Relaxed surfaces of Ti6Li3B14 (R-3m)

Miller indices refer to the conventional cell with roughly a = 3.0 Å, c = 84.0 Å. A slab's termination, or an adsorbate's site, needn't be the most stable one. Unless it was free, the lattice is the bulk crystal's, which may come from another functional.

A (0001) slab (14 B, 3 Li and 6 Ti atoms), relaxed in r2SCAN with the first 15 atoms held:
23
Lattice="3.0255 0 0 -1.5128 2.6202 0 0 0 39.7277" pbc="T T F"
Ti 1.513 0.873 13.193
B 0 0 14.804
B 0 1.747 14.804
Ti 1.513 0.873 16.414
B 0 0 18.026
B 0 1.747 18.026
Ti 1.513 0.873 19.636
B 0 0 21.247
B 0 1.747 21.247
Ti 1.513 0.873 22.858
B 0 0 24.468
B 0 1.747 24.468
Ti 1.513 0.873 26.08
B 0 0 27.691
B 0 1.747 27.69
Li 0 0 7.412
Li 1.513 0.873 10.114
B 0 0 11.61
B 0 1.747 11.611
Ti 1.513 0.873 29.304
B 0 0 30.884
B 0 1.747 30.884
Li 1.513 0.873 32.298

A (1 0 -1 13) slab (70 B, 15 Li and 30 Ti atoms), relaxed in r2SCAN with the first 39 atoms held:
115
Lattice="3.0255 0 0 -1.5128 30.024 0 0 0 26.6397" pbc="T T F"
B 0 4.303 11.194
B 1.513 11.23 11.195
B 1.513 20.445 11.204
B 0 27.373 11.204
B 1.513 4.633 12.002
B 0 11.561 12.003
B 0 20.776 12.012
B 1.513 27.703 12.013
Ti 0 6.456 12.201
Li 1.513 13.277 12.245
Ti 1.513 22.568 12.224
Ti 0 29.524 12.212
B 0 1.321 12.412
B 1.513 8.277 12.401
B 0 24.39 12.423
Li 1.513 16.498 12.816
B 1.513 1.651 13.22
B 0 8.607 13.209
B 1.513 24.72 13.231
Ti 0 3.473 13.42
Ti 1.513 10.429 13.409
Li 1.513 19.72 13.387
Ti 0 26.541 13.431
B 1.513 5.294 13.619
B 0 12.221 13.62
B 0 21.436 13.629
B 1.513 28.364 13.63
B 0 5.624 14.428
B 1.513 12.551 14.428
B 1.513 21.767 14.438
B 0 28.694 14.438
Ti 0 0.491 14.638
Ti 1.513 7.447 14.627
Ti 0 23.559 14.649
Li 0 14.267 14.671
B 1.513 2.312 14.837
B 0 9.268 14.826
B 1.513 25.381 14.848
Li 0 17.489 15.242
Li 1.513 11.213 7.444
Ti 0 4.573 7.465
Ti 1.513 20.741 7.461
Ti 0 27.657 7.48
B 1.513 6.212 7.615
B 0 22.396 7.639
B 1.513 29.308 7.62
Li 1.513 14.53 7.809
B 0 6.643 8.28
B 1.513 22.813 8.305
B 0 29.743 8.277
Li 1.513 17.854 8.355
Ti 0 1.486 8.616
Ti 1.513 8.438 8.606
Ti 0 24.581 8.626
B 1.513 3.313 8.731
B 0 19.619 8.703
B 1.513 26.399 8.74
B 0 10.154 8.804
B 1.513 19.843 9.534
B 0 3.647 9.553
B 1.513 10.537 9.568
B 0 26.729 9.564
Ti 1.513 5.448 9.804
Li 0 12.261 9.805
Ti 0 21.62 9.836
Ti 1.513 28.529 9.81
B 1.513 0.335 9.976
B 0 7.281 9.964
B 1.513 23.431 9.988
Li 0 15.604 10.22
B 0 0.67 10.782
B 1.513 7.617 10.772
B 0 23.752 10.796
Li 0 18.75 10.895
Ti 1.513 2.488 10.974
Ti 0 9.433 10.994
Ti 1.513 25.567 10.99
B 0 2.647 15.646
B 1.513 9.604 15.641
B 0 25.715 15.656
Ti 1.513 4.465 15.807
Ti 0 11.404 15.792
Li 0 20.7 15.766
Ti 1.513 27.529 15.817
B 1.513 13.191 16.035
B 0 6.278 16.059
B 1.513 22.399 16.063
B 0 29.339 16.069
Li 1.513 15.253 16.732
B 0 13.525 16.84
B 1.513 6.595 16.888
B 0 22.69 16.878
B 1.513 29.661 16.897
Ti 0 8.459 17.048
Ti 1.513 24.562 17.045
Ti 1.513 1.493 17.054
B 0 3.29 17.315
B 1.513 10.28 17.313
B 0 26.348 17.328
B 1.513 3.686 17.998
B 0 10.681 17.997
B 1.513 26.754 17.998
Li 1.513 21.443 18.138
Ti 0 5.34 18.214
Ti 1.513 12.353 18.177
Ti 0 28.404 18.226
B 0 14.347 18.513
B 0 0.283 18.595
B 1.513 7.245 18.584
Li 1.513 16.916 18.588
B 0 23.293 18.598
B 1.513 14.58 18.887
B 0 7.474 19.044
B 1.513 23.443 19.046
B 1.513 0.506 19.058

A (0 1 -1 14) slab (70 B, 15 Li and 30 Ti atoms), relaxed in r2SCAN with the first 41 atoms held:
115
Lattice="3.0255 0 0 0 30.3651 0 0 0 26.5738" pbc="T T F"
B 1.513 0.729 11.111
Ti 1.513 22.344 11.079
B 0 20.518 11.229
Ti 0 29.297 11.275
B 1.513 27.47 11.426
B 0 13.213 11.832
Ti 1.513 11.386 11.983
B 1.513 20.165 12.029
B 0 9.589 12.147
Ti 0 18.339 12.18
B 0 27.118 12.225
B 1.513 16.514 12.331
Ti 1.513 25.293 12.376
Li 0 1.747 12.514
B 0 23.466 12.526
B 1.513 0.025 12.71
Li 1.513 4.631 12.828
B 1.513 9.238 12.946
Li 0 7.515 13.143
B 0 16.162 13.13
Ti 1.513 14.335 13.28
B 1.513 23.114 13.326
B 0 12.51 13.432
Ti 0 21.288 13.477
B 0 30.039 13.51
B 1.513 19.462 13.628
Ti 1.513 28.241 13.673
B 0 26.415 13.824
B 1.513 12.158 14.231
Ti 0 10.331 14.382
B 0 19.11 14.427
B 1.513 8.534 14.545
Ti 1.513 17.284 14.578
B 1.513 26.063 14.623
B 0 15.459 14.729
Ti 0 24.238 14.774
Li 1.513 0.692 14.912
B 1.513 22.411 14.925
B 0 29.335 15.108
Li 0 3.576 15.227
B 0 8.183 15.345
Ti 0 20.349 7.499
B 0 29.065 7.487
B 0 11.398 7.587
B 1.513 18.709 7.598
Ti 1.513 27.402 7.597
B 0 25.655 7.799
Li 1.513 6.579 7.927
Li 0 3.838 7.958
B 1.513 11.258 8.033
B 1.513 2.145 8.248
B 0 18.242 8.237
B 1.513 25.21 8.428
Li 0 9.379 8.477
Ti 1.513 16.43 8.534
B 0 1.746 8.599
B 0 14.749 8.711
Ti 0 23.408 8.731
B 1.513 21.585 8.8
Ti 1.513 30.241 8.806
B 0 28.461 9.062
B 1.513 14.297 9.367
Ti 0 12.483 9.61
B 0 21.225 9.612
B 1.513 10.623 9.742
Ti 1.513 19.413 9.81
B 1.513 28.138 9.846
B 0 17.56 9.912
Ti 0 26.327 10.016
B 1.513 24.519 10.11
B 0 1.055 10.287
Li 1.513 2.897 10.329
Li 0 5.8 10.343
B 0 10.298 10.549
B 1.513 17.214 10.722
Li 1.513 8.573 10.762
Ti 0 15.402 10.922
B 0 24.161 10.912
B 1.513 13.587 11.028
B 1.513 15.093 15.531
Li 1.513 6.472 15.605
Ti 0 13.285 15.632
B 1.513 11.475 15.835
Ti 1.513 20.244 15.843
B 0 22.077 15.754
B 1.513 28.98 15.928
B 0 18.419 16.042
Ti 0 27.177 16.023
B 1.513 25.355 16.198
B 0 11.151 16.647
Ti 1.513 9.316 16.735
B 1.513 18.062 16.856
B 0 7.538 16.992
Ti 0 16.198 16.967
B 0 25.006 16.978
B 1.513 14.382 17.182
Ti 1.513 23.216 17.229
Li 0 29.895 17.337
B 0 21.392 17.427
Li 1.513 2.663 17.638
B 1.513 28.185 17.555
B 1.513 7.285 17.815
B 0 13.96 17.861
Li 0 5.52 18.04
Ti 1.513 12.281 18.031
B 1.513 20.908 18.046
Ti 0 19.284 18.227
B 0 27.719 18.214
B 0 10.461 18.308
B 1.513 17.369 18.533
Ti 1.513 26.044 18.463
B 0 24.394 18.553
B 1.513 10.006 18.947
B 0 17.129 18.989
Ti 0 8.367 19.093

A (1 0 -1 13) slab (70 B, 15 Li and 30 Ti atoms), relaxed in r2SCAN with the first 38 atoms held:
115
Lattice="3.0255 0 0 -1.5128 30.024 0 0 0 26.6726" pbc="T T F"
B 1.513 2.643 11.803
B 1.513 11.858 11.813
B 0 18.785 11.813
B 1.513 25.739 11.803
Li 0 4.359 12.046
Ti 0 13.65 12.024
Ti 1.513 20.606 12.013
Ti 0 27.562 12.002
B 1.513 15.472 12.223
B 0 22.427 12.212
B 1.513 29.383 12.201
Li 0 7.58 12.617
B 0 15.802 13.032
B 1.513 22.757 13.021
B 0 29.713 13.01
Ti 0 1.511 13.209
Li 0 10.802 13.187
Ti 1.513 17.623 13.231
Ti 0 24.579 13.22
B 1.513 3.303 13.421
B 1.513 12.518 13.43
B 0 19.446 13.43
B 1.513 26.4 13.42
B 0 3.634 14.229
B 0 12.849 14.238
B 1.513 19.776 14.239
B 0 26.73 14.228
Ti 1.513 14.641 14.45
Ti 0 21.597 14.439
Ti 1.513 28.553 14.427
Li 1.513 5.35 14.471
B 1.513 0.35 14.627
B 0 16.463 14.649
B 1.513 23.418 14.638
Li 1.513 8.571 15.042
B 0 0.68 15.436
B 0 23.748 15.447
B 1.513 16.793 15.458
B 1.513 13.671 7.593
B 0 20.585 7.594
B 1.513 27.514 7.59
Li 0 5.655 7.837
B 0 27.749 8.047
B 0 13.876 8.053
B 1.513 20.815 8.053
Ti 1.513 15.775 8.435
Ti 0 22.717 8.427
Ti 1.513 29.665 8.394
Li 0 8.735 8.592
B 1.513 24.369 8.643
B 1.513 1.227 8.658
B 0 17.429 8.65
B 1.513 10.472 8.923
B 0 1.657 9.348
B 0 10.813 9.341
B 1.513 17.818 9.336
B 0 24.761 9.331
Li 1.513 3.366 9.636
Ti 1.513 12.67 9.626
Ti 0 19.603 9.601
Ti 1.513 26.549 9.59
B 0 28.407 9.743
B 0 14.512 9.76
B 1.513 21.46 9.754
Li 1.513 6.541 10.2
B 1.513 14.827 10.592
B 0 21.78 10.583
B 1.513 28.732 10.567
Ti 1.513 0.53 10.822
Ti 0 16.636 10.842
Ti 1.513 23.588 10.834
B 0 2.329 10.987
Li 1.513 9.701 10.989
B 0 11.51 11.016
B 1.513 18.451 11.008
B 0 25.402 10.997
Ti 1.513 2.454 15.645
Li 1.513 11.788 15.617
Ti 0 18.618 15.673
Ti 1.513 25.56 15.666
B 0 4.275 15.856
B 0 13.5 15.874
B 1.513 20.433 15.869
B 0 27.377 15.857
B 1.513 4.569 16.666
B 1.513 13.831 16.693
B 0 20.772 16.673
B 1.513 27.708 16.664
Li 0 6.371 16.786
Ti 0 15.664 16.842
Ti 1.513 22.598 16.841
Ti 0 29.531 16.826
B 0 1.309 17.076
B 1.513 17.469 17.094
B 0 24.398 17.087
Li 0 9.487 17.501
B 1.513 1.619 17.903
B 0 17.811 17.906
B 1.513 24.734 17.909
Ti 0 3.445 17.991
Ti 1.513 19.63 18.033
Ti 0 26.557 18.023
Li 0 12.867 18.086
B 1.513 14.553 18.319
B 1.513 5.162 18.435
B 0 21.39 18.373
B 1.513 28.323 18.36
B 0 5.587 18.855
B 0 15.009 19.017
B 1.513 21.824 19.032
B 0 28.749 19.024
Ti 0 0.374 19.164
Li 1.513 7.204 19.25
Ti 1.513 16.577 19.199
Ti 0 23.473 19.173

A (1 0 -1 10) slab (70 B, 15 Li and 30 Ti atoms), relaxed in r2SCAN:
115
Lattice="3.0255 0 0 0 29.1343 0 0 0 27.255" pbc="T T F"
B 0 14.84 7.532
Ti 0 19.987 7.627
B 0 2.647 7.81
B 1.513 21.569 7.926
B 0 25.121 7.855
Li 0 7.512 7.952
B 1.513 15.028 7.951
Ti 1.513 26.743 8.172
B 1.513 2.81 8.298
Ti 0 16.895 8.524
Li 0 10.665 8.555
B 0 21.976 8.612
B 0 28.453 8.57
Ti 0 4.667 8.849
B 1.513 18.647 8.785
Ti 1.513 23.771 9.019
B 1.513 6.328 9.204
B 1.513 28.792 9.265
Li 0 13.758 9.471
B 0 25.52 9.501
B 0 18.895 9.637
Ti 0 1.452 9.693
B 1.513 15.552 9.718
B 1.513 3.293 10.047
B 0 6.617 10.002
Ti 1.513 20.655 10.051
B 0 22.475 10.348
B 1.513 25.766 10.32
Li 1.513 8.303 10.407
B 0 15.808 10.548
Ti 0 27.541 10.695
B 0 3.547 10.893
Ti 1.513 17.598 10.93
B 1.513 0.188 10.994
Li 1.513 11.374 11.117
B 1.513 22.709 11.197
Ti 1.513 5.35 11.305
B 0 19.375 11.335
Ti 0 24.481 11.604
B 0 7.118 11.684
B 0 0.461 11.828
Li 1.513 14.612 11.837
B 1.513 26.262 11.982
Ti 1.513 2.254 12.201
B 0 16.307 12.217
B 1.513 19.625 12.166
B 1.513 7.369 12.522
Ti 0 21.417 12.531
B 0 4.041 12.583
B 0 26.526 12.798
Li 0 9.052 12.936
B 1.513 23.195 12.896
B 1.513 16.559 13.061
Ti 1.513 28.322 13.158
B 1.513 4.297 13.419
Ti 0 18.326 13.445
B 0 0.969 13.518
Li 0 12.211 13.627
B 0 23.452 13.737
Ti 0 6.095 13.81
B 1.513 20.124 13.836
Ti 1.513 25.233 14.097
B 1.513 7.863 14.194
Li 0 15.37 14.319
B 1.513 1.226 14.359
B 0 27.029 14.457
Ti 0 3.004 14.724
B 1.513 17.053 14.733
B 0 20.38 14.672
B 0 8.114 15.038
B 1.513 4.796 15.089
Ti 1.513 22.168 15.054
B 1.513 27.293 15.273
Li 1.513 9.809 15.418
B 0 23.961 15.427
B 0 17.303 15.571
Ti 0 29.074 15.651
B 0 5.047 15.92
Ti 1.513 19.072 15.95
B 1.513 1.712 16.058
Li 1.513 13.048 16.138
Ti 1.513 6.824 16.325
B 1.513 24.233 16.261
B 0 20.874 16.362
Ti 0 26.015 16.56
B 0 8.613 16.707
Li 1.513 16.118 16.848
B 0 1.946 16.907
B 1.513 27.789 16.935
Ti 1.513 3.766 17.204
B 1.513 21.128 17.208
B 0 17.805 17.253
B 1.513 8.87 17.537
B 0 5.527 17.618
Ti 0 22.969 17.562
Li 0 10.663 17.784
B 0 28.036 17.754
B 1.513 24.763 17.99
B 1.513 18.093 18.05
Ti 1.513 0.651 18.236
Ti 0 19.755 18.406
B 1.513 5.774 18.47
B 0 2.445 18.643
Ti 0 7.526 18.731
Li 0 13.756 18.7
B 0 25.103 18.685
B 1.513 21.611 18.957
Ti 1.513 26.812 19.083
B 1.513 2.853 19.329
B 1.513 9.393 19.304
Li 0 16.91 19.303
B 0 21.775 19.445
B 0 28.435 19.4
Ti 0 4.434 19.628
B 0 9.581 19.723

A (01-12) slab (56 B, 12 Li and 24 Ti atoms), relaxed in r2SCAN with the first 34 atoms held:
92
Lattice="3.0255 0 0 0 27.8491 0 0 0 25.0591" pbc="T T F"
B 1.513 24.251 10.635
Li 0 10.78 10.663
B 1.513 27.466 10.837
B 1.513 2.831 11.039
B 0 17.797 11.104
B 1.513 6.047 11.241
B 0 20.98 11.304
B 1.513 9.231 11.441
B 0 24.196 11.506
B 0 27.411 11.708
B 0 2.776 11.91
Li 1.513 16.247 11.882
B 0 5.992 12.113
Ti 1.513 19.318 12.075
B 0 9.176 12.313
Ti 1.513 22.533 12.277
Ti 1.513 25.748 12.479
Li 0 13.432 12.58
Ti 1.513 1.115 12.681
B 0 17.687 12.847
Ti 1.513 4.33 12.883
B 0 20.871 13.048
Ti 1.513 7.545 13.085
B 0 24.087 13.25
Li 1.513 10.616 13.278
B 0 27.302 13.452
B 0 2.667 13.654
B 1.513 17.632 13.719
B 0 5.883 13.856
B 1.513 20.816 13.919
B 0 9.066 14.056
B 1.513 24.032 14.121
B 1.513 27.246 14.323
Li 0 16.083 14.497
Li 0 15.502 7.292
Ti 1.513 1.41 7.589
Ti 1.513 4.648 7.779
Ti 1.513 7.853 7.987
Li 1.513 10.839 7.973
B 0 17.697 7.969
B 0 21.162 8.074
B 0 24.395 8.28
B 0 27.76 8.256
B 0 3.001 8.401
B 1.513 17.665 8.411
B 0 6.196 8.595
B 1.513 21.098 8.611
B 0 9.301 8.81
B 1.513 24.403 8.824
B 1.513 27.584 9.04
B 1.513 2.938 9.289
B 1.513 6.153 9.489
Ti 0 19.416 9.48
Li 0 16.178 9.646
B 1.513 9.329 9.681
Li 1.513 13.475 9.693
Ti 0 22.68 9.69
Ti 0 25.963 9.874
Ti 0 1.305 10.104
B 1.513 17.777 10.247
Ti 0 4.492 10.271
B 1.513 21.014 10.415
Ti 0 7.691 10.482
B 1.513 2.584 14.541
B 1.513 5.835 14.742
Ti 0 19.178 14.674
B 1.513 9.078 14.921
Ti 0 22.37 14.89
Ti 0 25.557 15.056
Li 1.513 13.467 15.205
Ti 0 0.892 15.289
Ti 0 4.165 15.465
B 1.513 17.546 15.472
Ti 0 7.409 15.666
Li 0 10.679 15.678
B 1.513 20.711 15.669
B 1.513 23.925 15.871
B 1.513 27.124 16.121
B 1.513 2.446 16.342
B 0 17.566 16.342
B 1.513 5.74 16.545
B 0 20.666 16.563
B 1.513 9.109 16.733
B 0 23.861 16.758
B 0 2.46 16.887
B 0 26.948 16.906
B 0 5.665 17.081
B 0 9.11 17.202
Li 1.513 16.063 17.157
Ti 1.513 19.014 17.172
Ti 1.513 22.215 17.38
Ti 1.513 25.451 17.573

A (01-18) slab (70 B, 15 Li and 30 Ti atoms), relaxed in r2SCAN with the first 42 atoms held:
115
Lattice="3.0255 0 0 0 28.6591 0 0 0 27.4749" pbc="T T F"
Li 1.513 12.115 11.605
B 0 1.564 11.655
B 1.513 26.885 11.716
Li 0 9.219 11.778
B 1.513 20.212 11.84
B 0 16.874 11.901
Li 1.513 6.323 11.95
Ti 0 25.111 12.17
B 0 4.658 12.432
Ti 1.513 15.099 12.355
B 1.513 1.351 12.502
B 1.513 23.336 12.625
B 0 19.999 12.687
B 0 13.354 12.817
Ti 0 28.236 12.956
Ti 1.513 18.223 13.141
B 1.513 4.445 13.279
B 1.513 26.46 13.41
B 0 23.123 13.472
B 0 16.448 13.595
Ti 0 2.701 13.741
B 1.513 13.142 13.664
Ti 1.513 21.348 13.926
Li 0 11.476 14.146
B 1.513 0.926 14.196
Li 1.513 8.58 14.319
B 0 26.246 14.257
B 1.513 16.235 14.442
B 0 19.573 14.381
Li 0 5.684 14.491
Ti 1.513 24.472 14.712
Ti 0 14.46 14.896
B 0 0.712 15.043
B 1.513 4.019 14.973
B 1.513 19.36 15.228
B 0 22.697 15.166
B 1.513 12.715 15.358
Ti 1.513 27.597 15.497
Ti 0 17.584 15.682
B 0 3.807 15.821
B 1.513 22.484 16.013
B 0 25.821 15.951
B 0 5.954 7.698
B 0 21.122 7.683
B 1.513 24.599 7.785
Ti 0 0.765 8.003
B 0 14.36 8.022
B 1.513 5.771 8.121
Ti 1.513 19.515 8.079
B 0 24.404 8.264
B 1.513 27.822 8.38
B 1.513 14.293 8.482
B 0 17.85 8.58
Ti 0 3.92 8.748
Ti 1.513 22.502 8.775
B 1.513 2.164 9.081
Li 1.513 9.58 9.146
B 0 27.527 9.13
Li 0 12.514 9.218
B 1.513 17.529 9.283
B 0 20.799 9.343
Li 0 7.014 9.614
Ti 1.513 25.791 9.654
Ti 0 15.78 9.831
B 0 1.971 9.947
B 1.513 5.288 9.896
B 0 23.953 10.025
B 1.513 20.61 10.169
B 1.513 13.964 10.269
Ti 1.513 0.229 10.452
B 0 5.069 10.74
Ti 0 18.862 10.65
B 1.513 23.75 10.894
B 0 27.108 10.871
B 1.513 17.097 11.045
B 0 13.78 11.12
Ti 1.513 3.312 11.188
Ti 0 21.985 11.378
B 0 12.501 16.207
B 1.513 15.834 16.166
Ti 1.513 2.063 16.27
Ti 0 20.717 16.467
Li 1.513 10.856 16.733
B 0 0.289 16.754
B 1.513 25.588 16.799
B 1.513 18.939 16.903
Li 1.513 5.061 17.028
Li 0 8.002 17.047
B 0 15.642 17.026
Ti 0 23.806 17.218
Ti 1.513 13.845 17.398
B 0 3.387 17.519
B 1.513 0.072 17.61
B 0 18.722 17.728
B 1.513 22.043 17.728
B 0 12.123 17.93
Ti 0 26.919 18.039
B 1.513 3.134 18.327
Ti 1.513 17.006 18.307
B 1.513 25.159 18.538
B 0 21.833 18.585
Ti 0 1.495 18.753
B 1.513 11.995 18.779
B 0 15.209 18.773
Ti 1.513 19.992 18.994
Li 0 10.3 19.302
B 0 24.847 19.289
B 0 18.419 19.386
B 1.513 28.318 19.378
Li 0 4.399 19.517
Li 1.513 7.354 19.547
B 1.513 14.837 19.48
Ti 1.513 23.252 19.666
Ti 0 13.265 19.874
B 0 28.183 19.873

A (01-18) slab (70 B, 15 Li and 30 Ti atoms), relaxed in r2SCAN with the first 67 atoms held:
115
Lattice="3.0255 0 0 0 28.6591 0 0 0 30.2918" pbc="T T F"
B 1.513 4.445 11.565
B 1.513 26.46 11.696
B 0 23.123 11.758
B 0 16.448 11.881
Ti 0 2.701 12.027
B 1.513 13.142 11.95
Ti 1.513 21.348 12.212
Li 0 11.476 12.432
B 1.513 0.926 12.482
B 0 26.246 12.543
Li 1.513 8.58 12.605
B 1.513 16.235 12.728
B 0 19.573 12.667
Li 0 5.684 12.777
Ti 1.513 24.472 12.998
Ti 0 14.46 13.182
B 0 0.712 13.329
B 1.513 4.019 13.259
B 1.513 19.36 13.514
B 0 22.697 13.452
B 1.513 12.715 13.644
Ti 1.513 27.597 13.783
Ti 0 17.584 13.968
B 0 3.807 14.106
B 0 25.821 14.237
B 1.513 22.484 14.299
B 1.513 15.81 14.422
B 0 12.503 14.491
Ti 1.513 2.062 14.568
Ti 0 20.709 14.753
B 0 0.287 15.023
Li 1.513 10.837 14.973
Li 0 7.941 15.146
B 1.513 25.608 15.084
B 1.513 18.934 15.208
Li 1.513 5.045 15.318
B 0 15.596 15.269
Ti 0 23.833 15.539
Ti 1.513 13.821 15.723
B 0 3.38 15.8
B 1.513 0.073 15.87
B 1.513 22.058 15.993
B 0 18.721 16.055
B 0 12.076 16.185
Ti 0 26.958 16.324
Ti 1.513 16.945 16.509
B 1.513 3.168 16.648
B 0 21.845 16.84
B 1.513 25.182 16.778
B 1.513 11.864 17.033
B 0 15.171 16.963
Ti 0 1.423 17.11
Ti 1.513 20.07 17.294
Li 0 10.199 17.515
B 0 24.969 17.625
B 1.513 28.307 17.564
Li 1.513 7.303 17.687
B 0 18.296 17.749
B 1.513 14.957 17.81
Li 0 4.407 17.86
Ti 1.513 23.194 18.08
B 1.513 2.741 18.342
Ti 0 13.182 18.264
B 0 28.094 18.411
B 0 21.419 18.534
B 1.513 18.082 18.596
B 1.513 11.437 18.726
Li 0 12.946 7.348
Ti 0 15.731 8.231
B 1.513 14.086 8.574
B 0 23.906 8.638
Ti 0 18.811 9.004
B 1.513 23.78 9.152
B 1.513 17.106 9.323
B 0 13.806 9.398
Ti 0 21.98 9.73
Li 1.513 12.145 9.887
Li 0 9.303 9.951
B 1.513 20.19 10.087
B 0 1.458 10.191
B 0 16.881 10.186
Ti 0 25.083 10.525
B 1.513 1.292 10.701
Ti 1.513 15.124 10.656
B 0 19.999 10.949
B 1.513 23.334 10.902
B 0 4.6 11.006
B 0 13.357 11.094
Ti 0 28.199 11.322
Ti 1.513 18.224 11.425
Ti 1.513 26.331 18.865
Ti 0 16.336 19.029
B 0 2.536 19.193
B 0 11.271 19.281
B 0 24.549 19.326
B 1.513 21.215 19.384
Ti 1.513 0.77 19.635
B 1.513 14.523 19.581
Ti 0 19.478 19.758
B 0 14.412 20.124
B 0 27.672 20.12
B 1.513 24.337 20.178
Li 1.513 3.757 20.389
Li 0 6.573 20.359
B 1.513 17.732 20.376
Ti 0 22.585 20.554
B 0 2.101 20.886
B 0 17.548 20.882
B 1.513 27.471 20.98
Ti 0 25.699 21.346
B 1.513 1.828 21.709
B 1.513 23.894 21.928
Ti 0 0.195 22.055
B 0 23.765 22.437
Li 0 3.011 22.912

A (10-11) slab (56 B, 12 Li and 24 Ti atoms), relaxed in r2SCAN with the first 35 atoms held:
92
Lattice="3.0255 0 0 -1.5128 27.808 0 0 0 25.0744" pbc="T T F"
B 0 9.738 10.691
B 0 6.55 10.791
B 0 3.329 10.892
B 0 0.11 10.994
B 1.513 24.699 11.095
B 1.513 21.478 11.196
B 1.513 18.289 11.296
Li 1.513 14.027 11.43
B 1.513 9.766 11.564
B 1.513 6.577 11.664
B 1.513 3.356 11.765
B 1.513 0.137 11.867
B 0 24.726 11.968
B 0 21.505 12.069
B 0 18.317 12.169
Li 0 11.29 12.39
Ti 0 8.215 12.487
Ti 0 4.995 12.588
Ti 0 1.775 12.689
Ti 1.513 26.363 12.79
Ti 1.513 23.142 12.891
Ti 1.513 19.922 12.993
Li 1.513 16.848 13.089
B 1.513 9.82 13.31
B 1.513 6.632 13.41
B 1.513 3.412 13.511
B 1.513 0.192 13.613
B 0 24.781 13.714
B 0 21.56 13.815
B 0 18.371 13.915
Li 0 14.11 14.049
B 0 9.848 14.183
B 0 6.659 14.283
B 0 3.439 14.384
B 0 0.219 14.486
Ti 0 4.859 7.485
Ti 0 1.613 7.575
Ti 1.513 26.207 7.67
Li 1.513 16.803 7.821
Ti 1.513 22.992 7.774
Ti 1.513 19.785 7.884
B 1.513 3.235 8.249
B 1.513 6.331 8.204
B 1.513 0.02 8.339
B 1.513 9.835 8.402
B 0 24.626 8.441
B 0 21.425 8.547
Li 0 13.934 8.737
B 0 18.318 8.668
B 0 9.798 8.87
B 0 6.495 8.987
B 0 3.281 9.139
B 0 0.058 9.236
B 1.513 24.646 9.339
B 1.513 21.43 9.442
B 1.513 18.266 9.535
Ti 1.513 8.082 9.884
Ti 1.513 4.884 10.003
Li 1.513 11.373 9.973
Ti 1.513 1.689 10.07
Ti 0 26.285 10.171
Ti 0 23.067 10.275
Li 0 16.784 10.43
Ti 0 19.871 10.39
B 1.513 24.809 14.601
B 1.513 21.569 14.703
B 1.513 18.331 14.776
Ti 1.513 8.3 15.05
Li 1.513 11.354 15.052
Ti 1.513 5.123 15.184
Ti 1.513 1.866 15.27
Li 0 16.712 15.448
Ti 0 26.445 15.38
Ti 0 23.21 15.476
Ti 0 19.961 15.576
B 0 9.873 15.941
B 0 6.712 16.071
B 0 3.541 16.197
B 0 0.283 16.293
B 1.513 24.863 16.399
B 1.513 21.598 16.51
B 1.513 18.215 16.587
B 1.513 3.533 16.745
B 1.513 0.314 16.847
B 1.513 9.818 16.8
Li 1.513 14.328 16.789
B 1.513 6.847 16.865
B 0 21.653 17.047
B 0 24.866 16.951
B 0 18.186 17.053
Ti 0 8.327 17.587
Li 0 11.33 17.658

A (0 1 -1 11) slab (70 B, 15 Li and 30 Ti atoms), relaxed in r2SCAN with the first 43 atoms held:
115
Lattice="3.0255 0 0 1.5128 29.4079 0 0 0 26.9026" pbc="T T F"
Ti 1.513 1.62 11.298
B 1.513 12.314 11.298
B 3.026 25.889 11.37
B 1.513 29.22 11.597
B 1.513 18.945 11.742
Ti 1.513 24.082 11.669
Ti 3.026 17.136 12.041
B 3.026 22.275 11.969
B 3.026 12.029 12.123
Li 1.513 4.528 12.303
B 1.513 15.329 12.34
Li 3.026 7.428 12.381
B 3.026 28.935 12.422
Li 1.513 10.328 12.46
B 3.026 2.827 12.639
Ti 1.513 27.128 12.722
B 1.513 21.989 12.794
B 3.026 25.319 13.021
Ti 3.026 20.181 13.093
B 3.026 15.043 13.165
B 1.513 18.374 13.393
B 1.513 2.542 13.465
Ti 1.513 13.236 13.465
Ti 3.026 0.764 13.774
B 3.026 11.458 13.774
B 1.513 25.033 13.846
Ti 3.026 23.226 14.146
B 3.026 28.364 14.073
B 3.026 18.089 14.218
B 1.513 21.419 14.445
Ti 1.513 16.28 14.517
B 1.513 11.173 14.6
Li 3.026 3.672 14.779
B 3.026 14.473 14.816
Li 1.513 6.572 14.858
Li 3.026 9.472 14.936
B 1.513 28.079 14.899
B 1.513 1.971 15.116
Ti 3.026 26.272 15.198
B 3.026 21.133 15.27
B 1.513 24.463 15.497
B 1.513 14.187 15.642
Ti 1.513 19.325 15.57
Li 3.026 9.153 7.36
B 1.513 1.105 7.541
Li 1.513 6.269 7.592
Li 1.513 12.063 7.564
B 1.513 16.948 7.628
Ti 1.513 28.868 7.784
B 1.513 23.59 7.912
B 3.026 4.589 8
B 3.026 16.757 8.109
B 3.026 27.195 8.121
Ti 3.026 21.947 8.168
B 1.513 4.213 8.38
B 1.513 20.217 8.508
Ti 1.513 14.882 8.578
Ti 3.026 2.374 8.758
B 1.513 26.755 8.773
B 3.026 13.211 8.858
Ti 3.026 24.907 9.122
B 1.513 0.625 9.16
B 3.026 19.856 9.196
B 1.513 23.126 9.536
B 1.513 12.89 9.643
Ti 1.513 18.049 9.56
Li 1.513 8.371 9.812
B 3.026 16.197 9.837
B 3.026 0.354 9.967
Li 3.026 5.489 10.02
Li 3.026 11.193 9.982
B 1.513 3.66 10.125
B 3.026 22.851 10.341
Ti 3.026 27.966 10.288
B 1.513 26.153 10.506
B 1.513 15.906 10.672
Ti 1.513 21.049 10.659
B 3.026 19.254 10.908
B 3.026 3.394 10.958
Ti 3.026 14.09 10.999
B 3.026 17.533 15.899
B 3.026 1.681 15.962
Ti 3.026 12.404 15.956
Ti 3.026 29.298 16.205
B 1.513 10.611 16.255
B 3.026 24.185 16.36
B 1.513 27.49 16.527
Ti 1.513 22.372 16.583
B 1.513 17.264 16.738
B 3.026 20.574 16.902
Ti 3.026 15.427 16.963
B 3.026 10.323 17.078
Li 1.513 8.548 17.235
Li 1.513 2.701 17.297
B 1.513 13.648 17.311
B 3.026 27.202 17.332
Li 3.026 5.79 17.371
B 3.026 1.013 17.649
B 1.513 20.287 17.709
Ti 1.513 25.425 17.743
Ti 3.026 18.514 18.117
B 3.026 23.584 18.096
B 3.026 13.366 18.152
B 1.513 0.602 18.345
Ti 1.513 11.602 18.332
B 1.513 16.699 18.453
B 1.513 23.139 18.745
Ti 1.513 28.36 18.725
B 3.026 9.709 18.813
B 3.026 26.716 18.948
B 3.026 16.263 19.122
Ti 3.026 21.458 19.081
B 1.513 9.499 19.224
B 1.513 19.814 19.333
Ti 1.513 14.67 19.358
